Relaxed point defects in MgCd3O4 (P-43m)

Each is one defect in a periodic cell, named by the atoms that it adds and removes. Nearby atoms may have rearranged, and its site needn't be the most stable one. Unless it was free, the lattice is the bulk crystal's, which may come from another functional.

One interstitial H atom (Cd24HMg8O32, charge +1), relaxed in r2SCAN:
65
Lattice="9.8754 0 0 0 9.8754 0 0 0 9.8754" pbc="T T T"
Mg 0.02 4.901 0.02
Mg 4.973 4.963 0.012
H 0.436 2.071 0.471
O 0.939 1.368 0.944
O 6.064 1.12 1.137
O 1.151 6.044 1.148
O 8.741 8.721 1.144
O 3.75 8.765 1.124
O 8.792 3.713 1.159
O 3.864 3.825 1.183
O 6.105 6.086 1.155
Cd 4.934 7.408 2.449
Cd 4.995 2.467 2.496
Cd 2.489 4.933 2.485
Cd 7.429 4.921 2.454
Cd 9.87 7.37 2.458
Cd 2.519 9.831 2.523
Cd 7.394 9.848 2.46
Cd 9.788 2.546 2.726
O 8.686 1.094 3.842
O 3.792 1.153 3.788
O 6.094 3.819 3.813
O 3.801 6.098 3.797
O 8.745 6.058 3.8
O 6.057 8.731 3.789
O 1.118 8.766 3.753
O 1.183 3.836 3.87
Mg 4.94 4.96 4.94
Cd 2.451 7.406 4.925
Cd 7.395 7.395 4.916
Mg 4.93 9.865 4.933
Cd 2.501 2.469 4.987
Cd 7.381 2.479 4.98
Mg 0.007 4.967 4.979
Mg 9.856 9.847 4.955
O 1.141 1.12 6.055
O 6.065 1.118 6.069
O 3.816 3.816 6.095
O 8.748 3.796 6.082
O 1.155 6.091 6.103
O 6.088 6.076 6.085
O 3.787 8.725 6.058
O 8.734 8.698 6.084
Cd 0.01 2.453 7.384
Cd 4.981 2.48 7.387
Cd 2.461 4.929 7.422
Cd 7.41 4.938 7.409
Cd 4.925 7.396 7.393
Cd 9.861 7.384 7.425
Cd 2.464 9.85 7.39
Cd 7.386 9.843 7.387
O 3.84 1.097 8.69
O 8.715 1.135 8.71
O 3.806 6.06 8.744
O 1.145 8.725 8.74
O 6.078 8.705 8.738
O 1.159 3.728 8.781
O 6.082 3.8 8.752
O 8.758 6.031 8.76
Cd 2.706 2.546 9.782
Mg 9.798 9.796 9.797
Cd 7.389 2.452 9.874
Cd 2.461 7.372 9.864
Cd 7.422 7.385 9.857
Mg 4.95 9.851 9.864

One interstitial H atom (Cd24HMg8O32, charge -1), relaxed in r2SCAN:
65
Lattice="9.8754 0 0 0 9.8754 0 0 0 9.8754" pbc="T T T"
Mg 4.9 0.025 0.026
Cd 2.475 2.471 0.026
Cd 7.409 2.486 0.008
Mg 0.028 4.897 0.03
Mg 4.955 4.955 0.006
Cd 2.49 7.404 0.007
O 1.128 1.129 1.131
O 6.111 6.114 1.116
O 6.073 1.15 1.15
O 3.821 3.817 1.155
O 8.748 3.79 1.177
O 1.156 6.068 1.153
O 3.793 8.745 1.175
O 8.755 8.749 1.219
Cd 2.475 0.025 2.471
Cd 7.409 0.009 2.487
Cd 0.031 2.476 2.477
Cd 4.955 2.479 2.478
Cd 2.484 4.946 2.48
Cd 7.41 4.954 2.461
Cd 0.013 7.403 2.488
Cd 4.956 7.41 2.464
O 3.821 1.156 3.816
O 8.748 1.177 3.793
O 1.156 3.825 3.825
O 6.085 3.811 3.81
O 3.806 6.09 3.811
O 8.742 6.064 3.801
O 1.175 8.75 3.793
O 6.064 8.746 3.802
Mg 0.029 0.03 4.899
Cd 2.485 2.482 4.946
Mg 4.939 4.943 4.941
Cd 7.408 7.41 4.933
Mg 4.952 0.005 4.955
Cd 7.407 2.461 4.955
Mg 0 4.956 4.958
Cd 2.456 7.408 4.958
O 8.75 8.759 5.946
O 6.109 1.115 6.113
O 1.158 1.155 6.068
O 3.808 3.812 6.089
O 8.741 3.799 6.066
O 1.102 6.121 6.123
O 6.075 6.073 6.069
O 3.801 8.741 6.063
Cd 2.489 0.008 7.405
Cd 0.012 2.487 7.404
Cd 4.955 2.464 7.411
Cd 7.404 4.933 7.407
Cd 2.457 4.957 7.409
Cd 4.938 7.405 7.404
Cd 7.442 9.807 7.442
Cd 9.792 7.449 7.451
H 8.52 8.512 8.514
O 3.793 1.174 8.747
O 8.754 1.216 8.748
O 1.175 3.791 8.75
O 6.064 3.801 8.746
O 3.803 6.062 8.741
O 8.748 5.942 8.758
O 1.221 8.755 8.755
O 5.949 8.751 8.751
Cd 7.443 7.442 9.807
Mg 9.845 9.844 9.845

One interstitial Zn atom (Cd48Mg16O64Zn, charge +2), relaxed in r2SCAN:
129
Lattice="9.8754 9.8754 0 9.8754 0 -9.8754 0 9.8754 -9.8754" pbc="T T T"
O 11.102 10.951 -18.677
O 13.731 13.724 -18.561
O 15.968 15.956 -18.607
O 18.582 18.595 -18.598
Cd 17.282 14.811 -17.277
Cd 19.702 17.266 -17.269
Cd 12.342 9.874 -16.987
O 8.757 11.016 -15.967
O 11.015 13.67 -15.956
O 13.701 15.949 -15.951
O 15.965 18.608 -15.956
O 10.957 8.687 -15.904
O 13.727 11.063 -15.904
O 15.96 13.685 -15.941
O 18.602 15.937 -15.941
Cd 12.349 7.376 -14.772
Mg 4.967 9.875 -14.84
Mg 9.847 9.875 -14.785
Cd 12.335 12.374 -14.772
Mg 14.826 14.812 -14.813
Mg 19.739 14.813 -14.812
Cd 17.282 17.274 -14.818
O 10.987 6.076 -13.674
O 8.721 8.732 -13.673
O 13.673 8.742 -13.686
O 6.055 11.019 -13.658
O 11.014 11.008 -13.682
O 15.966 11.019 -13.672
O 8.736 13.672 -13.673
O 13.699 13.674 -13.677
O 18.602 13.684 -13.687
O 15.963 15.94 -13.686
O 11.018 15.957 -13.67
O 13.731 18.56 -13.725
Cd 12.35 4.981 -12.375
Cd 4.986 7.39 -12.36
Cd 7.425 9.887 -12.357
Cd 19.702 12.357 -12.359
Cd 12.336 14.767 -12.377
Cd 17.283 14.811 -12.353
Cd 9.88 17.277 -12.351
Cd 9.863 7.414 -12.338
Cd 14.806 7.408 -12.344
Cd 12.344 9.874 -12.338
Cd 9.878 12.342 -12.343
Cd 14.822 12.336 -12.338
O 10.957 3.845 -11.063
O 13.729 15.901 -11.066
O 8.723 6.077 -11.018
O 13.673 6.065 -11.008
O 6.104 8.72 -11.03
O 11.01 8.736 -11.015
O 15.945 8.736 -11.015
O 8.741 11.012 -11.014
O 13.677 11.011 -11.014
O 18.58 11.028 -11.03
O 6.055 13.66 -11.017
O 11.013 13.682 -11.009
O 15.963 13.671 -11.019
O 8.759 15.966 -11.019
O 11.102 18.678 -10.95
O 3.712 10.95 -10.949
Cd 7.385 2.481 -9.866
Cd 12.347 2.769 -9.877
Mg 4.966 4.911 -9.876
Mg 9.847 4.964 -9.874
Cd 7.427 7.394 -9.866
Cd 12.344 7.414 -9.879
Zn 2.469 9.877 -9.877
Mg 5.105 9.876 -9.874
Mg 9.879 9.875 -9.875
Mg 14.811 9.875 -9.875
Mg 19.586 9.876 -9.875
Cd 12.345 12.337 -9.879
Cd 7.428 12.357 -9.892
Mg 4.967 14.841 -9.873
Mg 9.851 14.789 -9.875
Cd 12.347 16.988 -9.88
O 3.711 8.802 -8.801
O 8.756 3.784 -8.734
O 6.055 6.093 -8.733
O 11.015 6.069 -8.742
O 8.741 8.736 -8.74
O 13.677 8.736 -8.739
O 6.109 11.031 -8.72
O 11.013 11.014 -8.737
O 15.947 11.014 -8.736
O 8.725 13.672 -8.736
O 13.673 13.683 -8.745
O 10.963 15.907 -8.688
Cd 7.387 0.011 -7.397
Cd 9.878 2.474 -7.402
Cd 7.405 4.938 -7.407
Cd 12.336 4.982 -7.376
Cd 4.932 7.401 -7.401
Cd 9.878 7.409 -7.41
Cd 14.823 7.413 -7.415
Cd 7.429 9.861 -7.396
Cd 12.345 9.874 -7.415
Cd 9.865 12.336 -7.417
Cd 14.807 12.342 -7.41
Cd 4.985 12.356 -7.393
Cd 12.351 14.768 -7.378
O 6.075 3.796 -6.079
O 3.794 6.079 -6.08
O 8.735 6.079 -6.08
O 6.055 8.734 -6.092
O 11.013 8.743 -6.068
O 8.725 11.016 -6.079
O 13.673 11.006 -6.067
O 10.986 13.674 -6.077
Cd 12.337 7.376 -4.986
Mg 9.85 9.876 -4.962
Cd 12.351 12.375 -4.985
Cd 7.406 2.469 -4.94
Mg 4.946 4.938 -4.937
Mg 9.867 4.939 -4.937
Cd 7.406 7.407 -4.941
Mg 4.965 9.877 -4.911
Cd 7.407 12.35 -4.942
O 3.795 3.796 -3.796
O 6.077 6.08 -3.796
O 8.757 8.733 -3.785
O 10.962 11.064 -3.844
Cd 12.348 9.874 -2.768
Cd 4.933 2.477 -2.476
Cd 7.407 4.937 -2.471
Cd 7.385 9.861 -2.483
Cd 7.386 7.394 -0.017

One interstitial Na atom (Cd48Mg16NaO64, charge +1), relaxed in r2SCAN:
129
Lattice="9.8754 9.8754 0 9.8754 0 -9.8754 0 9.8754 -9.8754" pbc="T T T"
Mg 9.906 9.907 -19.719
Mg 14.782 14.781 -19.719
O 11.068 11.068 -18.559
O 13.62 13.62 -18.56
O 15.939 15.939 -18.614
O 18.624 18.625 -18.617
Na 12.346 12.343 -17.284
O 13.621 11.067 -16.006
O 11.068 13.62 -16.007
O 10.982 8.7 -15.922
O 8.701 10.983 -15.922
O 15.987 13.705 -15.92
O 13.705 15.986 -15.921
O 18.611 15.951 -15.94
O 15.95 18.612 -15.941
Cd 7.405 7.407 -14.807
Mg 9.861 9.862 -14.798
Mg 14.782 9.907 -14.845
Mg 9.908 14.781 -14.845
Mg 14.828 14.828 -14.797
Cd 12.345 12.344 -14.593
O 11.003 6.078 -13.673
O 8.73 8.731 -13.67
O 13.677 8.749 -13.689
O 6.077 11.004 -13.673
O 15.939 11.011 -13.687
O 8.75 13.676 -13.69
O 18.611 13.686 -13.675
O 11.012 15.938 -13.687
O 15.958 15.959 -13.667
O 13.685 18.612 -13.676
O 10.985 10.984 -13.638
O 13.706 13.705 -13.638
Cd 7.405 4.945 -12.345
Cd 4.944 7.407 -12.345
Cd 9.864 7.407 -12.345
Cd 12.353 9.849 -12.325
Cd 7.406 9.866 -12.345
Cd 14.838 12.334 -12.324
Cd 9.849 12.353 -12.325
Cd 12.335 14.837 -12.325
O 10.98 3.829 -11.051
O 8.73 6.081 -11.02
O 13.677 6.062 -11.002
O 6.08 8.731 -11.02
O 11.001 8.736 -11.015
O 15.949 8.737 -11.013
O 3.828 10.981 -11.05
O 8.736 11.001 -11.014
O 13.675 11.011 -11.012
O 18.624 11.009 -11.001
O 6.062 13.677 -11.002
O 11.011 13.675 -11.013
O 15.95 13.685 -11.014
O 8.738 15.949 -11.013
O 13.684 15.951 -11.014
O 11.009 18.624 -11.001
Mg 4.937 4.938 -9.874
Mg 9.86 4.953 -9.889
Cd 7.405 7.406 -9.887
Cd 12.353 7.427 -9.904
Mg 4.952 9.861 -9.888
Mg 9.876 9.876 -9.874
Mg 14.813 9.875 -9.874
Cd 12.344 12.344 -9.874
Cd 17.26 12.334 -9.903
Cd 7.426 12.353 -9.904
Mg 9.876 14.813 -9.875
Cd 12.334 17.261 -9.903
O 8.698 3.829 -8.769
O 10.983 6.114 -8.767
O 3.829 8.699 -8.769
O 6.114 10.983 -8.766
O 6.076 6.078 -8.747
O 8.735 8.736 -8.75
O 13.675 8.738 -8.739
O 11.012 11.013 -8.738
O 15.95 11.013 -8.737
O 8.738 13.675 -8.739
O 13.675 13.676 -8.74
O 11.013 15.95 -8.737
Cd 9.653 2.469 -7.408
Cd 7.385 4.962 -7.398
Cd 12.345 5.16 -7.409
Cd 4.961 7.386 -7.398
Cd 9.848 7.427 -7.399
Cd 14.837 7.427 -7.417
Cd 2.468 9.652 -7.409
Cd 7.427 9.848 -7.398
Cd 17.261 9.849 -7.417
Cd 12.344 9.878 -7.408
Cd 5.16 12.345 -7.408
Cd 9.878 12.344 -7.407
Cd 14.807 12.344 -7.408
Cd 7.427 14.838 -7.417
Cd 12.343 14.808 -7.407
Cd 9.848 17.261 -7.417
O 6.072 3.799 -6.075
O 3.799 6.072 -6.075
O 8.75 6.061 -6.074
O 6.062 8.748 -6.073
O 11.011 8.738 -6.075
O 8.738 11.011 -6.075
O 13.675 11.011 -6.075
O 11.009 13.676 -6.074
Mg 4.937 0.001 -4.937
Cd 7.386 2.477 -4.916
Mg 0 4.938 -4.937
Mg 4.938 4.937 -4.937
Cd 2.477 7.386 -4.915
Cd 7.407 7.405 -4.939
Cd 12.335 7.427 -4.915
Mg 9.876 9.875 -4.937
Cd 7.427 12.334 -4.914
Cd 12.343 12.344 -4.945
O 3.799 3.8 -3.802
O 6.076 6.075 -3.799
O 8.738 8.737 -3.802
O 11.013 11.014 -3.8
Cd 4.961 2.478 -2.49
Cd 7.407 4.937 -2.471
Cd 2.477 4.962 -2.49
Cd 4.938 7.406 -2.47
Cd 9.873 7.405 -2.471
Cd 12.334 9.848 -2.49
Cd 7.406 9.872 -2.47
Cd 9.848 12.335 -2.491
Cd 2.467 2.468 -0.226
Cd 7.406 7.406 -0.004

One interstitial Al atom (AlCd24Mg8O32, charge +3), relaxed in r2SCAN:
65
Lattice="9.8754 0 0 0 9.8754 0 0 0 9.8754" pbc="T T T"
Al 2.481 0.02 0.019
Mg 5.115 0.011 0.012
Mg 9.719 0.009 0.007
Cd 7.421 2.494 0.009
Cd 2.478 2.862 0.005
Mg 5.015 4.952 0.013
Mg 9.816 4.95 0.014
Cd 2.479 7.055 0.002
Cd 7.415 7.405 0.009
O 1.378 1.002 1.002
O 3.577 8.906 1.004
O 6.108 1.162 1.163
O 8.761 3.771 1.16
O 3.871 3.881 1.205
O 1.096 6.015 1.2
O 6.074 6.128 1.158
O 8.737 8.728 1.164
Cd 7.423 0.009 2.493
Cd 0.013 2.474 2.471
Cd 4.996 2.494 2.495
Cd 7.412 4.942 2.48
Cd 4.956 7.421 2.48
Cd 9.844 7.39 2.495
Cd 2.481 4.948 2.558
Cd 2.474 0.003 2.862
O 8.763 1.16 3.77
O 1.116 3.8 3.796
O 6.103 3.813 3.813
O 3.842 6.101 3.798
O 8.721 6.082 3.81
O 6.072 8.746 3.77
O 3.868 1.204 3.878
O 1.08 8.688 3.886
Mg 5.016 0.014 4.95
Cd 7.415 2.48 4.941
Cd 2.48 2.559 4.944
Mg 4.983 4.949 4.948
Mg 9.843 4.943 4.943
Cd 2.478 7.337 4.947
Cd 7.412 7.416 4.939
Mg 9.814 0.013 4.951
O 1.097 1.201 6.012
O 3.868 8.691 6.011
O 6.074 1.16 6.126
O 3.839 3.8 6.097
O 8.723 3.809 6.083
O 1.117 6.089 6.092
O 6.113 6.081 6.082
O 8.753 8.741 6.123
Cd 2.478 0.002 7.054
Cd 2.477 4.944 7.34
Cd 7.412 0.011 7.404
Cd 4.956 2.482 7.417
Cd 9.846 2.493 7.392
Cd 7.414 4.939 7.415
Cd 4.993 7.394 7.392
Cd 9.859 7.399 7.398
O 8.734 1.165 8.729
O 6.071 3.771 8.745
O 1.081 3.882 8.691
O 3.868 6.013 8.688
O 8.755 6.122 8.741
O 6.093 8.73 8.73
O 3.578 1.004 8.908
O 1.386 8.909 8.908

One interstitial B atom (BCd48Mg16O64, charge +3), relaxed in r2SCAN:
129
Lattice="9.8754 9.8754 0 9.8754 0 -9.8754 0 9.8754 -9.8754" pbc="T T T"
Mg 14.842 14.847 -19.745
O 11.435 10.739 -18.888
O 13.73 13.73 -18.569
O 15.981 15.963 -18.619
O 18.648 18.619 -18.621
Cd 14.845 12.364 -17.262
Cd 17.28 14.812 -17.276
Cd 19.714 17.263 -17.265
Cd 12.346 9.875 -16.98
O 8.768 11.001 -15.995
O 11.037 13.672 -15.957
O 13.707 15.951 -15.951
O 15.973 18.612 -15.971
O 10.958 8.693 -15.9
O 13.728 11.058 -15.895
O 15.959 13.684 -15.943
O 18.601 15.942 -15.946
Cd 12.334 7.388 -14.76
Mg 9.846 9.868 -14.781
Mg 14.842 9.885 -14.777
Cd 12.35 12.365 -14.758
Cd 17.281 12.353 -14.817
Mg 14.83 14.815 -14.812
Mg 19.73 14.813 -14.813
Cd 17.278 17.273 -14.821
O 10.977 6.077 -13.676
O 8.704 8.74 -13.669
O 13.68 8.738 -13.689
O 6.056 11.005 -13.656
O 11.007 11.012 -13.685
O 15.98 11.012 -13.662
O 8.728 13.673 -13.679
O 13.707 13.676 -13.675
O 18.601 13.681 -13.683
O 11.042 15.941 -13.69
O 15.96 15.946 -13.682
O 13.728 18.574 -13.729
Cd 12.333 4.991 -12.368
Cd 19.714 12.362 -12.363
Cd 12.351 14.757 -12.363
Cd 17.28 14.812 -12.355
Cd 14.844 17.265 -12.365
Cd 9.856 7.416 -12.342
Cd 14.806 7.413 -12.339
Cd 7.413 9.859 -12.325
Cd 12.344 9.873 -12.345
Cd 17.268 9.892 -12.317
Cd 9.875 12.335 -12.34
Cd 14.825 12.336 -12.338
Cd 7.404 14.808 -12.337
O 10.958 3.851 -11.059
O 13.724 15.902 -11.057
O 8.707 6.088 -11.012
O 13.679 6.06 -11.016
O 11.012 8.732 -11.022
O 15.946 8.74 -11.011
O 6.031 8.75 -11.009
O 8.734 11.005 -11.014
O 13.671 11.016 -11.019
O 18.648 11.005 -11.005
O 6.048 13.638 -11.007
O 11.003 13.685 -11.015
O 15.975 13.664 -11.013
O 8.757 15.98 -11.008
O 3.366 10.735 -10.724
O 11.441 18.903 -10.725
Cd 12.348 2.771 -9.879
Mg 9.847 4.972 -9.886
Cd 7.417 7.438 -9.901
Cd 12.343 7.407 -9.886
Cd 17.269 7.435 -9.863
B 2.465 9.881 -9.871
Mg 4.974 9.879 -9.872
Mg 9.889 9.875 -9.88
Mg 14.797 9.875 -9.876
Mg 19.709 9.877 -9.874
Cd 7.418 12.314 -9.862
Cd 12.342 12.342 -9.881
Cd 17.265 12.318 -9.896
Mg 9.845 14.779 -9.87
Mg 14.839 14.782 -9.886
Cd 12.341 16.991 -9.878
O 3.366 9.026 -9.016
O 8.765 3.762 -8.752
O 6.053 6.11 -8.751
O 11.007 6.067 -8.742
O 8.736 8.743 -8.746
O 13.669 8.732 -8.74
O 6.037 11.008 -8.741
O 11.012 11.019 -8.738
O 15.946 11.011 -8.742
O 8.706 13.662 -8.744
O 13.676 13.689 -8.744
O 10.957 15.902 -8.699
Cd 7.41 4.933 -7.427
Cd 12.351 4.996 -7.391
Cd 9.878 7.416 -7.42
Cd 14.822 7.411 -7.424
Cd 7.42 9.892 -7.435
Cd 12.339 9.874 -7.418
Cd 17.266 9.858 -7.437
Cd 9.858 12.336 -7.419
Cd 14.801 12.338 -7.419
Cd 12.33 14.757 -7.393
Cd 9.815 2.547 -7.335
Cd 5.021 7.304 -7.309
O 6.081 3.799 -6.085
O 3.77 6.07 -6.074
O 8.727 6.077 -6.082
O 6.047 8.748 -6.11
O 11.004 8.74 -6.068
O 8.709 11.01 -6.089
O 13.675 11.009 -6.07
O 10.975 13.674 -6.078
Cd 7.414 2.459 -4.957
Cd 12.353 7.394 -4.999
Mg 9.846 9.883 -4.971
Mg 14.84 9.868 -4.979
Cd 12.33 12.358 -5
Mg 4.938 4.939 -4.943
Mg 9.874 4.931 -4.949
Cd 7.403 7.417 -4.946
O 3.769 3.805 -3.815
O 6.082 6.076 -3.799
O 8.756 8.746 -3.771
O 10.958 11.054 -3.849
Cd 12.345 9.876 -2.761
Cd 5.029 2.574 -2.587
Cd 9.78 7.292 -2.586

One interstitial F atom (Cd24FMg8O32, charge +1), loosely relaxed in r2SCAN:
65
Lattice="9.8754 0 0 0 9.8754 0 0 0 9.8754" pbc="T T T"
F 0.521 1.363 0.536
O 6.062 1.117 1.125
O 8.704 3.795 1.133
O 1.14 6.026 1.136
O 3.773 8.711 1.104
O 8.698 8.669 1.141
O 3.895 3.877 1.188
O 6.079 6.1 1.15
O 1.602 1.643 1.602
Cd 4.97 2.461 2.473
Cd 2.494 4.94 2.489
Cd 7.368 4.95 2.472
Cd 9.863 7.341 2.458
Cd 4.939 7.406 2.468
Cd 7.398 9.864 2.454
Cd 2.589 9.712 2.591
Cd 9.703 2.718 2.713
O 8.718 1.133 3.788
O 3.802 1.158 3.8
O 6.075 3.8 3.812
O 8.725 6.046 3.807
O 3.811 6.096 3.81
O 1.099 8.713 3.775
O 6.06 8.75 3.79
O 1.187 3.885 3.892
Mg 4.925 0 4.93
Mg 4.933 4.939 4.941
Cd 2.465 7.404 4.933
Cd 7.377 7.389 4.902
Mg 9.856 9.865 4.922
Cd 2.473 2.464 4.961
Cd 7.389 2.476 4.957
Mg 9.868 4.973 4.991
O 6.043 1.152 6.045
O 8.715 8.719 6.046
O 1.127 1.118 6.056
O 3.806 3.795 6.082
O 8.743 3.783 6.082
O 1.15 6.099 6.081
O 6.077 6.07 6.078
O 3.787 8.743 6.061
Cd 7.313 9.815 7.314
Cd 9.87 2.436 7.4
Cd 4.961 2.476 7.392
Cd 2.468 4.948 7.372
Cd 7.397 4.918 7.396
Cd 4.907 7.389 7.378
Cd 9.832 7.367 7.358
Cd 2.456 9.865 7.394
O 8.649 1.081 8.648
O 3.787 1.132 8.719
O 1.126 3.793 8.711
O 6.082 3.787 8.745
O 3.807 6.045 8.724
O 8.729 6.062 8.729
O 1.141 8.674 8.698
O 6.043 8.722 8.719
Mg 9.626 9.6 9.627
Cd 2.71 2.714 9.7
Cd 7.356 7.366 9.829
Cd 7.403 2.437 9.866
Mg 9.861 4.917 9.867
Mg 4.989 4.973 9.87
Cd 2.46 7.344 9.858
Mg 4.919 9.865 9.862

One interstitial F atom (Cd48FMg16O64, charge -1), relaxed in r2SCAN:
129
Lattice="9.8754 9.8754 0 9.8754 0 -9.8754 0 9.8754 -9.8754" pbc="T T T"
O 10.912 11.005 -18.622
O 13.685 13.777 -18.623
O 15.965 15.971 -18.612
O 18.593 18.6 -18.615
Cd 9.887 12.344 -17.284
Cd 12.345 14.8 -17.283
Cd 17.28 14.822 -17.28
Cd 19.74 17.285 -17.28
Cd 12.311 9.846 -17.249
Cd 14.842 12.378 -17.249
O 15.945 18.617 -15.959
O 10.976 8.723 -15.914
O 8.732 11.012 -15.941
O 11.002 13.685 -15.94
O 15.965 13.712 -15.914
O 13.676 15.955 -15.941
O 18.601 15.962 -15.934
O 13.686 11.003 -15.85
Mg 9.867 4.948 -14.803
Cd 7.393 7.42 -14.801
Cd 12.341 7.409 -14.805
Mg 9.852 9.878 -14.788
Mg 14.823 9.868 -14.783
Cd 12.345 12.343 -14.828
Cd 17.281 12.347 -14.805
Mg 14.812 14.838 -14.788
O 10.998 6.088 -13.662
O 13.677 8.725 -13.657
O 6.09 11.013 -13.696
O 11.004 11.014 -13.67
O 15.965 11.014 -13.655
O 8.74 13.681 -13.679
O 13.676 13.685 -13.671
O 18.602 13.692 -13.664
O 11.009 15.949 -13.677
O 13.677 18.6 -13.698
O 8.704 8.754 -13.643
O 15.936 15.986 -13.641
Cd 12.342 9.881 -12.351
Cd 9.877 12.348 -12.351
Cd 14.806 12.347 -12.351
Cd 12.341 14.809 -12.35
Cd 12.341 4.947 -12.343
Cd 7.393 4.952 -12.332
Cd 9.859 7.42 -12.332
Cd 4.926 7.455 -12.297
Cd 7.358 9.885 -12.297
Cd 19.74 12.347 -12.343
O 3.778 11.035 -11.174
O 10.976 3.835 -11.027
O 8.705 6.107 -10.997
O 13.676 6.093 -11.025
O 11.02 8.742 -11.009
O 15.944 8.743 -11.008
O 8.759 11.01 -11.027
O 13.671 11.016 -11.008
O 18.594 11.012 -11.026
O 6.084 13.7 -11.023
O 11.008 13.678 -11.009
O 15.945 13.668 -11.009
O 8.741 15.946 -11.015
O 13.676 15.929 -11.026
O 10.986 18.603 -11.024
O 6.005 8.806 -10.944
Cd 7.412 2.472 -9.871
Cd 12.312 2.502 -9.906
Mg 4.936 4.937 -9.873
Mg 9.852 4.962 -9.872
Mg 14.823 4.967 -9.883
Cd 12.341 7.401 -9.871
Cd 7.359 7.454 -9.868
Mg 9.878 9.878 -9.873
Mg 14.81 9.88 -9.87
Mg 19.722 9.867 -9.884
Cd 12.34 12.349 -9.873
Cd 7.434 12.37 -9.898
Mg 9.874 14.815 -9.873
Cd 12.318 17.255 -9.898
Mg 4.83 9.984 -9.767
O 8.732 3.81 -8.739
O 6.088 6.056 -8.738
O 11.004 6.081 -8.737
O 3.777 8.576 -8.716
O 8.758 8.725 -8.741
O 13.671 8.742 -8.735
O 6.236 11.037 -8.715
O 11.009 11.021 -8.729
O 15.946 11.018 -8.733
O 8.748 13.697 -8.727
O 13.668 13.681 -8.731
O 10.992 15.942 -8.725
F 3.707 11.106 -8.646
Cd 7.412 0.006 -7.405
Cd 4.932 2.473 -7.403
Cd 7.411 4.935 -7.404
Cd 2.461 4.95 -7.4
Cd 4.956 7.38 -7.381
Cd 9.877 7.402 -7.404
Cd 14.805 7.401 -7.405
Cd 7.434 9.856 -7.382
Cd 12.34 9.879 -7.403
Cd 9.862 12.352 -7.4
O 6.07 3.803 -6.072
O 3.788 6.064 -6.053
O 8.74 6.071 -6.07
O 6.084 8.729 -6.05
O 11.008 8.741 -6.072
O 8.748 11.023 -6.053
O 13.667 11.02 -6.07
O 11.003 13.684 -6.067
Mg 4.937 0.002 -4.939
Cd 2.461 2.477 -4.927
Cd 7.412 2.473 -4.943
Mg 4.936 4.94 -4.935
Mg 9.875 4.939 -4.936
Cd 7.415 7.398 -4.937
Cd 12.341 7.402 -4.944
Mg 9.874 9.877 -4.935
O 3.788 3.822 -3.811
O 6.078 6.073 -3.803
O 8.741 8.735 -3.805
O 10.991 11.025 -3.81
Cd 4.957 2.495 -2.498
Cd 7.415 4.941 -2.478
Cd 4.948 7.405 -2.47
Cd 9.87 7.398 -2.478
Cd 7.408 9.864 -2.471
Cd 12.319 9.855 -2.498
Cd 7.407 7.405 -0.014

One interstitial S atom (Cd24Mg8O32S), loosely relaxed in r2SCAN:
65
Lattice="9.8754 0 0 0 9.8754 0 0 0 9.8754" pbc="T T T"
Cd 2.503 7.27 0.011
O 3.496 4.609 0.759
O 6.175 1.034 1.09
O 8.799 3.723 1.132
O 6.168 6.052 1.135
O 3.83 8.66 1.112
O 8.677 8.667 1.113
O 1.014 0.909 1.179
O 1.021 6.126 1.162
S 3.276 3.277 1.692
Cd 7.502 4.902 2.448
Cd 2.512 9.809 2.445
Cd 0.09 2.407 2.476
Cd 4.944 7.318 2.454
Cd 9.817 7.476 2.508
Cd 7.455 9.799 2.493
Cd 5.282 2.221 2.661
Cd 2.085 5.209 2.814
O 3.815 1.035 3.821
O 8.761 1.083 3.802
O 6.196 3.796 3.831
O 3.791 6.075 3.849
O 8.772 6.055 3.824
O 1.171 8.708 3.817
O 6.077 8.682 3.783
O 0.968 3.728 3.985
Cd 2.5 2.439 4.878
Mg 4.959 4.892 4.911
Cd 7.43 7.39 4.92
Mg 0.035 9.844 4.941
Mg 4.962 9.817 4.937
Cd 7.48 2.415 4.967
Cd 2.452 7.394 5.011
Mg 9.786 4.921 5.068
O 6.116 6.033 6.03
O 3.804 8.73 6.043
O 1.181 1.099 6.062
O 6.094 1.1 6.052
O 3.832 3.749 6.05
O 1.157 6.019 6.114
O 8.775 8.695 6.07
O 8.678 3.765 6.164
Cd 5.051 7.478 7.279
Cd 0.019 2.42 7.351
Cd 4.94 2.417 7.395
Cd 2.541 4.887 7.431
Cd 7.362 4.916 7.43
Cd 0.01 7.353 7.417
Cd 2.445 9.765 7.379
Cd 7.446 9.864 7.371
O 3.885 6.201 8.557
O 3.822 1.032 8.675
O 8.783 1.089 8.705
O 1.146 3.751 8.691
O 8.756 6.001 8.722
O 6.131 8.73 8.703
O 6.067 3.74 8.756
O 1.158 8.652 8.751
Cd 2.204 2.105 9.644
Mg 5.063 5.117 9.702
Cd 7.429 7.364 9.809
Mg 9.816 9.738 9.844
Cd 7.462 2.427 9.851
Mg 0.034 4.884 9.871
Mg 4.962 9.816 9.86
